Relaxed surfaces of VCo2Ni (R-3m)

Miller indices refer to the conventional cell with roughly a = 4.9 Å, c = 18.0 Å. A slab's termination, or an adsorbate's site, needn't be the most stable one. Unless it was free, the lattice is the bulk crystal's, which may come from another functional.

A (0001) slab (12 Co, 6 Ni and 6 V atoms, net moment 6.7 μB), relaxed in PBEsol with the first 8 atoms held:
24
Lattice="4.9438 0 0 -2.4719 4.2815 0 0 0 24.5342" pbc="T T F"
V 0 0 11.143
Co 2.472 0.031 11.274
Co 1.263 2.125 11.274
Co 3.681 2.125 11.274
Ni 1.236 0.714 13.26
Ni 3.708 0.714 13.26
V 0 2.854 13.26
Ni 2.472 2.854 13.26
Ni -1.211 2.155 7.292
Ni 1.211 2.155 7.292
Ni 0 4.253 7.292
V 0 0 7.442
Co 1.264 0.73 9.266
Co 3.68 0.73 9.266
Co 2.472 2.822 9.266
V 0 2.854 9.328
Co 0 1.402 15.265
Co -1.257 3.58 15.265
Co 1.257 3.58 15.265
V 2.472 1.427 15.385
V 0 2.854 17.108
Co 1.238 0.715 17.24
Co 3.706 0.715 17.24
Co 2.472 2.852 17.24

A (01-12) slab (18 Co, 9 Ni and 9 V atoms, net moment 9.5 μB), relaxed in PBEsol with the first 12 atoms held:
36
Lattice="4.9438 0 0 0 6.6262 0 0 0 24.6847" pbc="T T F"
Co 1.263 0.832 11.144
Co 3.681 0.832 11.144
V 0 2.938 11.341
Ni 2.472 2.938 11.341
Co 1.263 5.044 11.539
Co 3.681 5.044 11.539
V 0 6.424 13.005
Co 2.472 6.556 13.034
Ni 1.236 2.015 13.273
Ni 3.708 2.015 13.273
Co 0 4.101 13.513
V 2.472 4.233 13.541
Co 1.265 2.662 7.317
Co 3.679 2.662 7.317
Ni 0 4.771 7.516
V 2.472 4.905 7.573
Co 1.196 0.284 7.654
Co 3.748 0.284 7.654
V 2.472 1.654 9.143
Co 0 1.777 9.172
Ni 1.242 3.859 9.407
Ni 3.702 3.859 9.407
Co 2.472 5.936 9.638
V 0 6.081 9.625
Co 1.218 5.602 15.013
Co 3.726 5.602 15.013
Ni 0 1.097 15.217
V 2.472 1.066 15.284
Co 1.211 3.201 15.416
Co 3.732 3.201 15.416
V 2.472 4.572 16.863
Co 0 4.686 16.883
Ni 1.238 0.176 17.158
Ni 3.706 0.176 17.158
Co 2.472 2.24 17.308
V 0 2.407 17.279

A (10-11) slab (18 Co, 9 Ni and 9 V atoms, net moment 8.5 μB), relaxed in PBEsol with the first 12 atoms held:
36
Lattice="4.9438 0 0 -2.4719 6.1479 0 0 0 26.1415" pbc="T T F"
Ni 1.236 0.497 11.445
Ni 3.708 0.497 11.445
Co 1.209 2.756 12.357
Co 3.735 2.756 12.357
V 2.472 4.752 12.63
Co 0 4.872 12.569
Ni 0 0.994 13.527
V 2.472 0.994 13.527
V 0 3.384 14.424
Co 2.472 3.264 14.484
Co -1.263 5.38 14.697
Co 1.263 5.38 14.697
Ni -1.239 5.642 7.383
Ni 1.239 5.642 7.383
Co 1.263 1.782 8.216
Co 3.681 1.782 8.216
Co 2.472 3.845 8.364
V 0 3.778 8.499
V 2.472 6.143 9.335
Ni 2.472 0.01 9.379
V 2.472 2.376 10.223
Co 0 2.27 10.307
Co -1.21 4.381 10.523
Co 1.21 4.381 10.523
Ni 1.232 1.492 15.619
Ni 3.712 1.492 15.619
Co -1.265 3.739 16.534
Co 1.265 3.739 16.534
Co 2.472 5.859 16.737
V 0 5.756 16.829
V 0 2.011 17.722
Ni 2.472 2.008 17.73
V 2.472 4.378 18.499
Co 0 4.277 18.593
Co 1.262 0.198 18.798
Co 3.682 0.198 18.798

A (02-21) slab (30 Co, 15 Ni and 15 V atoms, net moment 16.5 μB), relaxed in PBEsol:
60
Lattice="4.9438 0 0 -2.4719 12.0447 0 0 0 24.0401" pbc="T T F"
Co -1.259 8.323 7.338
Co 1.259 8.323 7.338
Co 2.472 2.322 7.398
V 0 2.478 7.443
Ni 1.224 0.245 7.781
Ni 3.72 0.245 7.781
V 0 6.293 7.845
Ni 2.472 6.289 7.798
Co 1.271 4.226 8.238
Co 3.673 4.226 8.238
Co 2.472 10.243 8.167
V 0 10.111 8.26
Co 1.249 2.058 9.405
Co 3.695 2.058 9.405
V 2.472 8.186 9.391
Co 0 8.061 9.45
V 2.472 12.019 9.84
Ni 2.472 0.002 9.912
Ni -1.234 6.021 9.913
Ni 1.234 6.021 9.913
V 0 3.855 10.311
Co 2.472 3.958 10.339
Co -1.207 9.984 10.364
Co 1.207 9.984 10.364
Co -1.209 7.833 11.541
Co 1.209 7.833 11.541
Co 0 1.8 11.574
V 2.472 1.931 11.589
Ni 0 5.769 12.02
V 2.472 5.769 12.02
Ni -1.236 11.791 12.02
Ni 1.236 11.791 12.02
Co 1.209 3.704 12.5
Co 3.735 3.704 12.5
V 2.472 9.606 12.452
Co 0 9.738 12.466
Co 1.207 1.553 13.676
Co 3.737 1.553 13.676
Co 2.472 7.58 13.701
V 0 7.682 13.729
Ni 1.234 5.517 14.127
Ni 3.71 5.517 14.127
Ni 2.472 11.536 14.128
V 0 11.563 14.201
V 2.472 3.352 14.649
Co 0 3.477 14.59
Co -1.249 9.48 14.635
Co 1.249 9.48 14.635
V 0 1.426 15.78
Co -1.271 7.311 15.802
Co 1.271 7.311 15.802
Co 2.472 1.294 15.873
V 0 5.244 16.195
Ni 2.472 5.249 16.242
Ni -1.224 11.292 16.259
Ni 1.224 11.292 16.259
V 0 9.06 16.597
Co 2.472 9.215 16.642
Co 1.259 3.215 16.702
Co 3.685 3.215 16.702
